Relaxed structures from a DFT study of these cases:
- C on Si's site with added H near the interface of HfO2/SiO2 on Si0.75Ge0.25(001) strained to Si
- C on Si's site near the interface of HfO2/SiO2 on Si0.75Ge0.25(001) strained to Si

They can include metastable forms and reference structures, such as a clean host or a free molecule. Learned potentials proposed many of the starting structures, and made any amorphous part.

A periodic cell (CGe22H5Hf33O130Si99, charge -1), relaxed in r2SCAN:
290
Lattice="10.8885 0 0 0 10.8885 0 1.0626 -0.3853 38.1647" pbc="T T T"
O 2.813 2.8 0.067
O 8.286 8.163 0.112
Si 4.023 3.892 0.232
Si 9.453 9.296 0.209
Si 1.573 1.776 0.34
Si 1.973 7.087 0.312
Si 4.04 9.419 0.297
Si 7.182 7.008 0.41
Si 7.474 1.83 0.511
Si 9.114 3.598 0.503
Si 0.215 8.168 1.515
Ge 2.803 0.09 1.56
Si 8.489 0.075 1.649
Si 5.643 2.811 1.622
Ge 5.564 8.209 1.639
Ge 8.276 5.422 1.747
Si 3.044 5.534 1.654
Ge 10.932 2.782 1.775
Si 4.26 1.42 2.959
Ge 1.529 4.241 3.014
Si 9.774 6.825 2.98
Si 1.488 9.559 2.987
Ge 6.992 9.643 2.988
Si 6.878 4.133 3.149
Si 4.307 6.84 3.125
Si 9.738 1.324 3.188
Si 5.59 0.089 4.382
Si 8.303 2.743 4.432
Ge 2.891 2.769 4.391
Si 0.166 5.538 4.447
Si 2.885 8.24 4.382
Ge 8.371 8.191 4.377
Si 0.227 -0.011 4.494
Si 5.62 5.517 4.541
Si 1.538 1.404 5.848
Si 6.954 1.397 5.783
Si 4.235 4.135 5.808
Si 9.679 4.128 5.781
Si 1.535 6.889 5.758
Si 4.255 9.611 5.771
Si 9.71 9.554 5.803
Si 7.003 6.881 5.867
Ge 8.332 0.033 7.184
Si 2.948 0.088 7.197
Ge 5.589 2.746 7.175
Si 10.998 2.757 7.182
Ge 2.871 5.52 7.162
Si 8.367 5.492 7.196
Ge 11.044 8.178 7.186
Si 5.634 8.302 7.187
Si 1.463 4.139 8.508
Si 4.278 6.912 8.5
Si 4.282 1.405 8.637
Si 9.655 1.407 8.623
Ge 6.975 4.133 8.591
Si 9.684 6.832 8.606
Ge 1.537 9.61 8.555
Si 6.974 9.625 8.655
Si 2.859 2.838 9.836
Si 11.051 5.468 9.944
Si 5.588 5.572 9.864
Si 11.025 0.033 9.951
Ge 2.935 8.217 9.961
Si 8.334 8.203 9.973
Si 5.7 0.151 10.089
Ge 8.225 2.676 10.106
Si 1.592 1.402 11.158
Si 4.159 4.282 11.163
Si 9.689 4.105 11.282
Si 1.526 6.827 11.302
Si 6.97 6.803 11.294
Si 4.37 9.574 11.299
Si 9.697 9.54 11.373
Si 6.924 1.406 11.811
H 5.028 3.378 11.999
Ge 11.069 2.658 12.542
Ge 3.081 0.193 12.562
Ge 8.235 5.339 12.701
Si 2.929 5.573 12.665
Ge 5.68 8.174 12.749
Si 11.093 8.172 12.672
Si 8.388 -0.08 12.89
C 6.105 2.258 13.249
Si 1.724 9.571 13.84
Ge 1.62 4.034 13.876
Si 4.659 1.407 14.045
Si 9.737 6.748 14.021
Si 9.857 1.29 14.098
Si 6.908 3.726 14.097
Si 4.255 6.852 14.171
Ge 7.05 9.426 14.396
Si 2.863 2.498 15.146
Si 10.949 5.158 15.214
Si 0.697 0.18 15.261
Si 8.755 2.92 15.333
Si 5.832 5.538 15.352
Si 3.305 8.726 15.351
Si 5.082 10.379 15.418
O 1.865 1.278 15.61
Si 8.234 7.658 15.58
O 7.138 6.455 15.748
O 9.848 4.069 15.83
H 0.794 5.824 16.314
O 3.131 3.286 16.554
O 8.255 2.133 16.693
O 11.293 10.324 16.71
H 5.318 -0.14 16.849
O 5.14 5.321 16.835
O 2.488 8.609 16.82
O 8.83 7.918 17.109
Si 1.301 9.347 17.657
Si 2.648 3.32 18.086
O 6.544 3.522 18.064
Si 7.919 2.676 18.167
O 1.125 3.921 18.235
Si 5.352 4.599 18.248
O 10.097 5.861 18.195
Si 9.785 7.443 18.331
O 11.18 8.259 18.314
O 2.708 1.828 18.695
O 9.282 3.417 18.696
O 3.88 4.136 18.796
Si 10.565 4.435 18.81
O 1.978 10.187 18.879
O 7.486 1.474 19.141
O 5.957 5.545 19.431
Si 2.093 0.709 19.662
O 9.027 7.698 19.785
O 0.597 1.249 20.044
O 6.693 10.043 20.147
Si 7.563 0.515 20.415
O 10.79 4.677 20.392
O 9.156 0.216 20.613
Si 6.396 5.158 20.939
O 2.956 0.556 21.024
Si 10.422 1.001 21.206
O 7.845 4.513 21.234
Si 9.215 7.954 21.373
Hf 6.015 8.765 21.458
O 5.3 4.128 21.591
O 6.386 6.626 21.658
O 7.104 1.177 21.811
O 3.266 5.731 21.822
O 10.371 8.925 21.76
Hf 9.738 4.432 21.965
O 10.048 2.38 22.059
O 4.161 8.206 22.052
O 9.345 6.546 22.237
O 7.868 8.526 22.204
O 2.86 3.118 22.323
Si 3.903 4.337 22.343
O 1.562 7.669 22.311
O 11.084 0.255 22.49
Si 3.026 7.157 22.529
O 5.418 10.24 22.732
Hf 3.153 1.01 22.929
O 11.299 4.784 23.305
Hf 0.707 9.209 23.281
O 2.602 9.93 23.446
Hf 7.591 6.596 23.473
Hf 6.59 0.82 23.688
O 4.911 1.924 23.732
O 1.605 1.792 23.895
O 3.853 4.569 24.005
O 6.477 4.975 23.982
Hf 10.448 1.517 24.104
O 8.867 4.834 24.111
O 8.421 1.954 24.17
O 3.354 7.176 24.206
O 5.891 7.581 24.195
Hf 1.856 3.805 24.328
Hf 4.452 9.163 24.275
O 11.468 7.805 24.819
Hf 10.434 6.008 24.883
O 8.729 7.422 24.937
O 10.641 10.581 24.889
Hf 5.047 5.896 25.141
O 6.225 10.12 25.053
O 3.723 0.313 25.22
Hf 7.514 3.579 25.169
O 11.007 3.044 25.415
O 1.383 5.456 25.623
O 6.586 1.646 25.701
Hf 4.546 2.173 25.867
O 2.724 2.989 26.06
O 5.595 3.985 26.094
Hf 2.161 7.293 26.166
O 3.719 8.748 26.183
O 6.699 6.255 26.486
O 3.764 5.998 26.666
O 8.607 9.747 26.676
O 9.793 5.976 26.761
Hf 6.826 -0.262 26.913
Hf 8.302 7.562 26.931
Hf 10.527 10.4 26.944
O 1.46 0.753 27.008
O 1.286 9.099 27.024
O 8 3.738 27.065
Hf 3.026 10.452 27.056
O 9.927 1.431 27.196
Hf 0.943 2.693 27.312
O 4.693 0.876 27.51
O 6.493 8.804 27.717
Hf 6.512 4.896 28.049
O 1.947 6.883 28.227
O 9.978 7.926 28.171
O 7.266 1.116 28.35
O 10.393 3.895 28.357
Hf 8.879 2.477 28.536
O 2.241 3.771 28.477
O 4.904 3.66 28.621
Hf 3.383 5.45 28.653
O 8.027 6.154 28.703
Hf 9.959 5.837 28.904
O 5.226 6.375 29.008
O 2.774 9.702 29.024
O 10.62 10.314 29.03
Hf 0.836 8.494 29.134
Hf 5.595 1.864 29.362
O 0.92 1.849 29.506
Hf 5.76 8.316 29.546
O 7.299 3.451 29.56
O 5.407 10.477 29.824
O 3.723 1.495 30.052
O 11.067 6.922 30.268
O 9.277 1.864 30.431
Hf 2.349 2.955 30.36
O 2.895 5.099 30.538
O 7.377 8.198 30.523
Hf 10.894 0.472 30.743
Hf 3.601 10.351 30.679
O 9.534 4.653 30.888
O 4.398 8.46 31.046
O 0.916 9.346 31.044
O 5.843 2.495 31.395
Hf 7.923 3.232 31.553
O 1.94 0.844 31.757
O 1.045 3.673 31.812
Si 10.567 4.492 32.111
Si 7.704 8.39 32.094
O 3.493 3.368 32.227
O 7.063 4.918 32.222
Hf 11.158 7.858 32.304
O 9.874 0.081 32.436
O 2.384 7.2 32.416
O 9.165 7.824 32.352
O 7.459 9.936 32.475
Hf 2.505 5.172 32.622
Si 4.825 2.591 32.673
O 7.797 1.69 32.777
O 11.226 5.801 32.776
O 6.49 7.577 32.905
O 3.202 9.827 32.857
O 4.254 1.105 33.036
Si 8.401 0.234 33.085
Si 2.739 0.466 33.149
O 4.713 5.932 33.092
Hf 4.044 7.94 33.121
O 9.737 3.581 33.208
Si 6.363 5.924 33.241
O 5.428 3.315 34.002
O 11.178 8.721 34.086
O 1.91 0.776 34.461
O 2.429 5.189 34.581
O 8.248 0.063 34.708
O 7.171 5.828 34.653
Si 9.959 3.432 34.876
O 3.403 7.598 34.971
O 11.488 2.881 35.199
O 8.762 2.506 35.403
O 9.621 4.914 35.408
O 9.24 7.467 35.384
O 3.467 2.54 35.466
Si 5.094 2.798 35.536
Si 10.737 8.139 35.522
Si 1.936 1.959 35.586
Si 8.471 6.059 35.618
Si 2.422 6.441 35.607
Si 7.784 1.238 35.721
O 6.171 1.562 35.66
O 11.8 6.971 35.864
O 5.424 3.798 36.779
O 10.797 9.212 36.767
O 1.837 1.276 37.046
O 2.823 5.879 37.078
O 7.854 5.989 37.113
O 8.104 0.786 37.224
H 5.749 9.607 37.25
H 10.66 3.635 37.338
O 3.986 7.938 37.976

A periodic cell (CGe22H5Hf33O130Si99, charge -1), relaxed in r2SCAN:
290
Lattice="10.8885 0 0 0 10.8885 0 1.0626 -0.3853 38.1647" pbc="T T T"
O 2.887 2.801 0.067
O 8.354 8.172 0.112
Si 4.09 3.903 0.223
Si 9.515 9.312 0.201
Si 1.639 1.787 0.341
Si 2.043 7.106 0.303
Si 4.115 9.433 0.292
Si 7.246 7.022 0.41
Si 7.544 1.849 0.499
Si 9.189 3.617 0.493
Si 0.291 8.192 1.508
Ge 2.879 0.103 1.561
Si 8.561 0.098 1.641
Si 5.726 2.832 1.622
Si 3.12 5.552 1.641
Ge 5.637 8.229 1.642
Ge 8.356 5.44 1.742
Ge 0.117 2.804 1.774
Si 4.349 1.431 2.955
Ge 1.613 4.258 3.008
Si 9.859 6.843 2.975
Si 1.568 9.571 2.99
Ge 7.069 9.665 2.982
Si 4.385 6.851 3.12
Si 9.815 1.341 3.184
Si 6.973 4.149 3.154
Si 5.673 0.102 4.392
Ge 2.989 2.791 4.38
Si 8.408 2.769 4.447
Si 0.264 5.563 4.444
Si 2.966 8.247 4.385
Ge 8.458 8.22 4.363
Si 0.308 0.011 4.488
Si 5.709 5.536 4.535
Si 1.642 1.421 5.826
Si 7.041 1.426 5.778
Si 4.321 4.162 5.806
Si 9.812 4.151 5.8
Si 1.623 6.902 5.779
Si 7.096 6.908 5.848
Si 4.337 9.608 5.78
Si 9.795 9.575 5.8
Si 3.005 0.081 7.187
Ge 8.43 0.073 7.173
Si 0.296 2.799 7.202
Ge 5.665 2.766 7.169
Ge 2.976 5.542 7.189
Si 8.48 5.541 7.167
Ge 0.238 8.201 7.194
Si 5.721 8.295 7.198
Ge 7.077 4.188 8.524
Si 4.332 1.406 8.599
Si 9.831 1.426 8.568
Si 1.656 4.152 8.608
Si 4.373 6.915 8.558
Si 9.78 6.855 8.622
Ge 1.614 9.61 8.59
Si 7.06 9.652 8.619
Ge 8.43 2.77 9.942
Si 5.716 5.562 9.903
Si 11.123 0.067 9.988
Si 5.731 0.153 10.016
Si 3.073 2.827 9.979
Si 0.291 5.506 9.96
Ge 3.029 8.245 10.013
Si 8.416 8.268 9.953
Si 1.685 1.415 11.245
Si 9.787 4.162 11.273
Si 7.04 6.906 11.278
Si 6.94 1.656 11.444
Si 4.606 4.105 11.356
Si 1.646 6.823 11.367
Si 9.685 9.642 11.394
Si 4.416 9.653 11.368
C 5.932 3.07 12.332
Ge 11.064 2.645 12.563
Ge 8.385 5.516 12.642
Ge 3.119 0.207 12.727
Si 3.069 5.421 12.694
Si 11.135 8.242 12.697
Si 8.194 0.067 12.828
Ge 5.668 8.173 12.776
H 5.273 2.438 12.97
Si 6.894 3.994 13.794
Ge 1.635 3.977 13.911
Si 1.7 9.626 13.922
Si 9.797 6.854 14.047
Si 9.737 1.279 14.066
Si 4.211 6.83 14.199
Ge 6.962 9.483 14.418
Si 4.428 1.275 14.502
Si 8.588 2.961 15.168
Si 10.903 5.149 15.169
Si 0.496 0.155 15.333
Si 2.604 2.361 15.338
Si 5.851 5.586 15.309
Si 3.197 8.627 15.415
O 9.669 4.128 15.636
Si 8.228 7.732 15.578
Si 4.974 10.215 15.633
O 7.129 6.528 15.739
O 1.346 1.44 15.89
H 0.688 5.701 16.363
O 7.966 2.345 16.559
O 2.971 3.309 16.618
O 11.097 10.155 16.697
O 5.251 5.155 16.78
O 2.341 8.485 16.858
O 8.787 7.98 17.124
H 5.316 10.401 17.076
Si 1.182 9.287 17.676
Si 7.814 2.658 18.128
Si 2.543 3.38 18.154
O 9.955 5.864 18.188
O 6.392 3.399 18.348
O 1.017 3.955 18.288
Si 5.293 4.582 18.274
Si 9.687 7.45 18.365
O 11.101 8.232 18.436
O 9.192 3.4 18.617
O 2.652 1.906 18.8
O 3.777 4.25 18.794
Si 10.439 4.446 18.81
O 1.907 10.234 18.788
O 7.583 1.315 18.988
O 5.901 5.597 19.408
Si 2.007 0.713 19.65
O 8.912 7.692 19.811
O 11.384 1.212 20.021
O 6.636 10.012 20.117
Si 7.511 0.488 20.358
O 10.647 4.687 20.39
O 9.078 0.169 20.692
Si 6.342 5.163 20.911
O 2.852 0.504 21.016
Si 10.356 0.976 21.216
O 7.781 4.502 21.217
Si 9.143 7.947 21.394
Hf 5.965 8.743 21.434
O 5.24 4.133 21.554
O 6.987 1.211 21.709
O 6.339 6.617 21.661
O 3.203 5.721 21.817
O 10.314 8.904 21.773
Hf 9.652 4.412 21.986
O 10.003 2.366 22.058
O 4.117 8.191 22.059
O 7.802 8.527 22.226
O 2.809 3.105 22.298
Si 3.85 4.325 22.322
O 9.278 6.537 22.252
O 1.515 7.663 22.308
O 11.05 0.244 22.492
Si 2.976 7.145 22.529
O 5.373 10.228 22.699
Hf 3.09 0.993 22.905
O 11.245 4.774 23.3
Hf 0.661 9.198 23.281
O 2.559 9.917 23.447
Hf 7.533 6.59 23.485
Hf 6.541 0.827 23.615
O 4.855 1.908 23.697
O 1.561 1.787 23.89
O 3.809 4.549 23.988
O 6.426 4.957 23.974
Hf 10.406 1.508 24.105
O 8.372 1.944 24.128
O 8.816 4.825 24.117
O 3.307 7.158 24.204
O 5.84 7.566 24.209
Hf 1.808 3.799 24.316
Hf 4.416 9.156 24.262
O 11.425 7.798 24.82
Hf 10.392 6.002 24.875
O 8.689 7.416 24.936
O 10.606 10.573 24.889
O 6.195 10.126 25.01
Hf 4.998 5.876 25.137
O 3.685 0.302 25.21
Hf 7.463 3.564 25.163
O 10.966 3.035 25.412
O 1.343 5.449 25.612
O 6.541 1.642 25.657
Hf 4.502 2.159 25.837
O 2.684 2.985 26.048
O 5.55 3.972 26.095
Hf 2.124 7.286 26.159
O 3.684 8.739 26.17
O 6.667 6.241 26.478
O 3.724 5.988 26.663
O 8.576 9.742 26.663
O 9.76 5.972 26.757
Hf 6.796 -0.261 26.871
Hf 8.27 7.557 26.926
Hf 10.496 10.389 26.942
O 1.431 0.747 27.008
O 1.257 9.094 27.019
Hf 2.998 10.444 27.047
O 7.964 3.727 27.054
O 9.9 1.421 27.187
Hf 0.92 2.689 27.307
O 4.662 0.88 27.493
O 6.458 8.811 27.696
Hf 6.486 4.894 28.048
O 1.915 6.877 28.222
O 9.952 7.927 28.162
O 7.235 1.116 28.317
O 10.364 3.89 28.347
Hf 8.852 2.47 28.523
O 2.217 3.774 28.473
O 4.88 3.668 28.639
Hf 3.361 5.454 28.652
O 8.003 6.15 28.701
Hf 9.937 5.835 28.896
O 5.204 6.384 28.998
O 2.757 9.693 29.014
O 10.599 10.311 29.03
Hf 0.815 8.491 29.127
Hf 5.575 1.858 29.35
O 0.909 1.85 29.506
Hf 5.749 8.325 29.535
O 7.283 3.448 29.553
O 5.387 10.478 29.815
O 3.707 1.49 30.046
O 11.044 6.922 30.262
O 9.256 1.854 30.418
Hf 2.342 2.957 30.354
O 2.877 5.101 30.538
O 7.37 8.214 30.513
Hf 10.884 0.473 30.737
Hf 3.579 10.346 30.671
O 9.531 4.643 30.887
O 4.39 8.459 31.037
O 0.917 9.345 31.035
O 5.841 2.483 31.387
Hf 7.916 3.227 31.544
O 1.934 0.84 31.761
O 1.047 3.667 31.814
Si 10.568 4.487 32.109
Si 7.704 8.399 32.084
O 3.499 3.371 32.221
O 7.069 4.915 32.225
O 9.165 7.836 32.343
Hf 11.159 7.855 32.295
O 9.874 0.084 32.435
O 2.388 7.196 32.412
O 7.458 9.943 32.476
Hf 2.505 5.169 32.622
Si 4.828 2.588 32.667
O 7.8 1.696 32.783
O 11.227 5.799 32.77
O 6.495 7.579 32.895
O 3.203 9.826 32.852
O 4.254 1.106 33.037
Si 8.403 0.239 33.086
Si 2.741 0.464 33.148
O 4.723 5.932 33.097
Hf 4.05 7.939 33.109
O 9.749 3.577 33.212
Si 6.374 5.928 33.242
O 5.445 3.309 33.993
O 11.197 8.718 34.077
O 1.929 0.777 34.471
O 2.438 5.196 34.583
O 8.263 0.065 34.71
O 7.193 5.841 34.653
Si 9.981 3.435 34.876
O 3.415 7.609 34.964
O 11.511 2.883 35.204
O 8.787 2.509 35.409
O 9.642 4.918 35.407
O 9.265 7.476 35.384
O 3.493 2.551 35.469
Si 5.121 2.803 35.531
Si 10.763 8.146 35.519
Si 1.964 1.965 35.591
Si 8.496 6.067 35.615
Si 2.443 6.45 35.605
Si 7.809 1.242 35.724
O 6.196 1.565 35.665
O 11.821 6.977 35.873
O 5.468 3.809 36.767
O 10.838 9.229 36.756
O 1.884 1.288 37.056
O 2.865 5.899 37.074
O 7.894 6.004 37.119
O 8.14 0.795 37.227
H 5.827 9.623 37.249
H 10.743 3.664 37.335
O 4.067 7.948 37.965

A periodic cell (CGe22H5Hf33O130Si99, charge -1), relaxed in r2SCAN:
290
Lattice="10.8885 0 0 0 10.8885 0 1.0626 -0.3853 38.1647" pbc="T T T"
O 2.794 2.73 0.061
O 8.264 8.102 0.114
Si 4.001 3.822 0.238
Si 9.431 9.235 0.217
Si 1.545 1.715 0.329
Si 1.947 7.018 0.306
Si 4.013 9.352 0.292
Si 7.158 6.95 0.408
Si 7.449 1.764 0.497
Si 9.083 3.534 0.496
Ge 2.765 0.017 1.548
Si 0.187 8.091 1.512
Si 8.454 0.01 1.643
Si 5.615 2.72 1.619
Si 3.015 5.463 1.647
Ge 5.533 8.141 1.635
Ge 8.241 5.351 1.743
Ge 10.901 2.714 1.765
Si 4.225 1.326 2.957
Ge 1.501 4.167 3.006
Si 9.746 6.747 2.977
Si 1.46 9.479 2.979
Ge 6.96 9.573 2.98
Si 6.85 4.043 3.138
Si 4.28 6.763 3.116
Si 9.707 1.255 3.178
Si 5.542 -0.015 4.389
Ge 2.859 2.687 4.377
Si 8.278 2.667 4.433
Si 0.14 5.459 4.444
Ge 8.336 8.115 4.361
Si 2.85 8.151 4.374
Si 5.585 5.419 4.521
Si 0.189 10.797 4.474
Si 1.502 1.318 5.822
Si 6.901 1.321 5.758
Si 9.665 4.049 5.784
Si 4.19 4.056 5.797
Si 1.504 6.809 5.764
Si 6.975 6.777 5.83
Si 4.219 9.48 5.789
Si 9.673 9.478 5.785
Ge 8.263 -0.057 7.142
Si 2.897 -0.007 7.164
Ge 5.549 2.675 7.157
Si 10.988 2.671 7.183
Ge 2.823 5.421 7.172
Si 8.358 5.439 7.177
Si 5.575 8.1 7.192
Ge 11.008 8.108 7.177
Si 1.446 4.047 8.549
Ge 6.95 4.092 8.537
Si 4.22 1.315 8.581
Si 9.593 1.325 8.559
Si 4.243 6.708 8.594
Si 9.671 6.767 8.619
Ge 1.504 9.527 8.553
Si 6.928 9.455 8.563
Si 5.629 -0.024 9.914
Si 10.93 -0.044 9.895
Si 2.874 2.748 9.881
Ge 8.201 2.648 10.013
Si 5.557 5.33 10.008
Si 11.028 5.398 9.968
Ge 2.893 8.111 9.957
Si 8.288 8.135 9.964
Si 1.453 1.357 11.081
Si 9.607 4.07 11.293
Si 1.546 6.717 11.348
Si 6.91 6.761 11.3
Si 4.299 9.524 11.263
Si 4.385 3.768 11.417
Si 9.59 9.55 11.371
Si 6.647 1.443 11.455
C 5.226 2.325 12.225
Ge 2.83 0.051 12.443
Ge 11.035 2.673 12.53
Si 3.08 5.434 12.671
Ge 8.251 5.417 12.731
Si 11.011 8.115 12.678
Ge 5.673 8.203 12.735
Si 8.238 0.117 12.773
Si 4.325 1.47 13.636
Si 1.566 9.532 13.838
Ge 1.551 4.106 13.855
Si 9.767 1.368 14.083
H 6.156 3.221 14.104
Si 9.66 6.808 14.113
Si 4.251 6.915 14.176
Ge 7.044 9.604 14.304
Si 7.124 4.258 14.52
Si 2.749 2.53 15.075
Si 5.02 10.591 15.145
Si 0.6 0.195 15.253
Si 10.985 5.26 15.258
Si 3.279 8.839 15.266
Si 8.87 3.027 15.461
O 1.779 1.295 15.559
Si 5.869 5.935 15.568
Si 8.245 7.952 15.651
O 10.048 4.075 15.974
O 6.944 7.061 16.07
H 0.917 5.951 16.281
H 5.177 0.233 16.536
O 3.135 3.266 16.497
O 11.281 10.361 16.732
O 8.338 2.172 16.764
O 2.567 8.758 16.79
O 5.089 5.53 16.948
O 8.994 8.157 17.116
Si 1.358 9.423 17.656
Si 2.653 3.354 18.036
O 6.561 3.631 17.971
Si 7.921 2.773 18.199
O 1.142 3.986 18.21
O 10.116 5.953 18.151
Si 5.351 4.669 18.27
Si 9.876 7.548 18.332
O 11.311 8.287 18.346
O 2.711 1.879 18.675
O 9.273 3.531 18.733
O 3.886 4.154 18.764
Si 10.585 4.525 18.784
O 2.018 10.257 18.886
O 7.435 1.619 19.205
O 5.967 5.556 19.481
Si 2.117 0.776 19.669
O 9.09 7.77 19.777
O 0.622 1.313 20.05
O 6.704 10.121 20.15
Si 7.567 0.596 20.43
O 10.817 4.779 20.367
O 9.168 0.305 20.576
O 2.984 0.63 21.028
Si 6.411 5.192 20.986
Si 10.436 1.067 21.201
O 7.865 4.561 21.275
Si 9.241 8.011 21.371
Hf 6.031 8.826 21.454
O 5.316 4.157 21.627
O 6.397 6.674 21.676
O 7.133 1.224 21.846
O 3.29 5.779 21.823
O 10.387 8.99 21.766
Hf 9.78 4.499 21.95
O 10.069 2.446 22.057
O 4.181 8.255 22.052
O 9.368 6.604 22.235
O 7.885 8.577 22.189
O 2.867 3.168 22.34
O 1.58 7.719 22.307
Si 3.913 4.384 22.36
O 11.084 0.31 22.486
Si 3.043 7.206 22.526
O 5.436 10.286 22.738
Hf 3.172 1.059 22.94
O 11.322 4.835 23.306
Hf 0.724 9.258 23.284
O 2.618 9.98 23.442
Hf 7.611 6.641 23.473
Hf 6.605 0.86 23.713
O 4.926 1.969 23.75
O 1.617 1.83 23.902
O 3.861 4.621 24.017
O 6.496 5.023 23.983
Hf 10.459 1.561 24.102
O 8.887 4.881 24.108
O 8.435 1.996 24.18
O 3.37 7.224 24.204
O 5.91 7.625 24.204
Hf 1.87 3.844 24.337
Hf 4.468 9.203 24.278
O 11.486 7.845 24.815
Hf 10.449 6.05 24.887
O 8.745 7.463 24.942
O 10.654 10.62 24.884
Hf 5.067 5.941 25.144
O 6.24 10.153 25.061
O 3.739 0.349 25.227
Hf 7.534 3.624 25.168
O 11.017 3.086 25.416
O 1.397 5.495 25.629
O 6.603 1.681 25.716
Hf 4.564 2.209 25.887
O 2.738 3.022 26.062
O 5.613 4.024 26.089
Hf 2.177 7.329 26.166
O 3.735 8.783 26.186
O 6.715 6.282 26.489
O 3.778 6.033 26.665
O 8.621 9.774 26.682
O 9.803 6.003 26.762
Hf 6.837 -0.24 26.924
Hf 8.313 7.59 26.938
Hf 10.541 10.43 26.939
O 1.472 0.781 27.002
O 1.296 9.126 27.026
O 8.015 3.764 27.067
Hf 3.039 10.481 27.062
O 9.938 1.459 27.192
Hf 0.949 2.719 27.31
O 4.711 0.893 27.517
O 6.508 8.821 27.719
Hf 6.52 4.915 28.046
O 1.961 6.91 28.228
O 9.983 7.944 28.182
O 7.282 1.133 28.358
O 10.403 3.918 28.358
Hf 8.89 2.5 28.538
O 2.248 3.791 28.474
O 4.913 3.665 28.6
Hf 3.387 5.47 28.646
O 8.034 6.171 28.704
Hf 9.964 5.855 28.908
O 5.231 6.385 29.005
O 2.78 9.725 29.029
O 10.63 10.335 29.023
Hf 0.841 8.512 29.136
Hf 5.606 1.881 29.362
O 0.925 1.866 29.497
Hf 5.763 8.324 29.544
O 7.302 3.466 29.56
O 5.42 10.486 29.822
O 3.732 1.509 30.045
O 11.078 6.931 30.269
O 9.285 1.882 30.431
Hf 2.356 2.966 30.352
O 2.91 5.107 30.532
O 7.376 8.183 30.521
Hf 10.9 0.486 30.738
Hf 3.619 10.364 30.68
O 9.531 4.666 30.887
O 4.404 8.468 31.046
O 0.905 9.356 31.045
O 5.843 2.507 31.394
Hf 7.925 3.239 31.553
O 1.943 0.85 31.745
O 1.045 3.685 31.799
Si 10.566 4.497 32.108
Si 7.7 8.387 32.09
O 3.489 3.37 32.223
O 7.059 4.923 32.216
Hf 11.153 7.864 32.304
O 9.872 0.082 32.423
O 2.379 7.207 32.412
O 9.161 7.825 32.351
O 7.454 9.938 32.449
Hf 2.502 5.177 32.609
Si 4.82 2.594 32.669
O 7.793 1.689 32.767
O 11.222 5.806 32.776
O 6.488 7.58 32.909
O 3.199 9.828 32.853
O 4.251 1.103 33.021
Si 8.397 0.231 33.066
Si 2.735 0.467 33.139
O 4.707 5.934 33.08
Hf 4.037 7.941 33.122
O 9.735 3.575 33.197
Si 6.356 5.925 33.236
O 5.417 3.31 34.006
O 11.165 8.712 34.093
O 1.897 0.766 34.446
O 2.427 5.168 34.565
O 7.157 5.815 34.649
O 8.242 0.042 34.685
Si 9.95 3.413 34.867
O 3.395 7.577 34.97
O 11.479 2.867 35.192
O 8.755 2.481 35.389
O 9.608 4.892 35.403
O 9.227 7.442 35.384
O 3.457 2.515 35.463
Si 5.084 2.772 35.532
Si 10.725 8.113 35.523
O 6.163 1.535 35.638
Si 1.923 1.94 35.579
Si 8.457 6.035 35.614
Si 2.413 6.413 35.598
Si 7.775 1.212 35.702
O 11.791 6.944 35.852
O 5.411 3.75 36.792
O 10.781 9.17 36.78
O 1.815 1.239 37.029
O 2.801 5.825 37.062
O 7.833 5.946 37.105
O 8.09 0.741 37.199
H 5.725 9.539 37.245
H 10.629 3.571 37.331
O 3.961 7.87 37.973
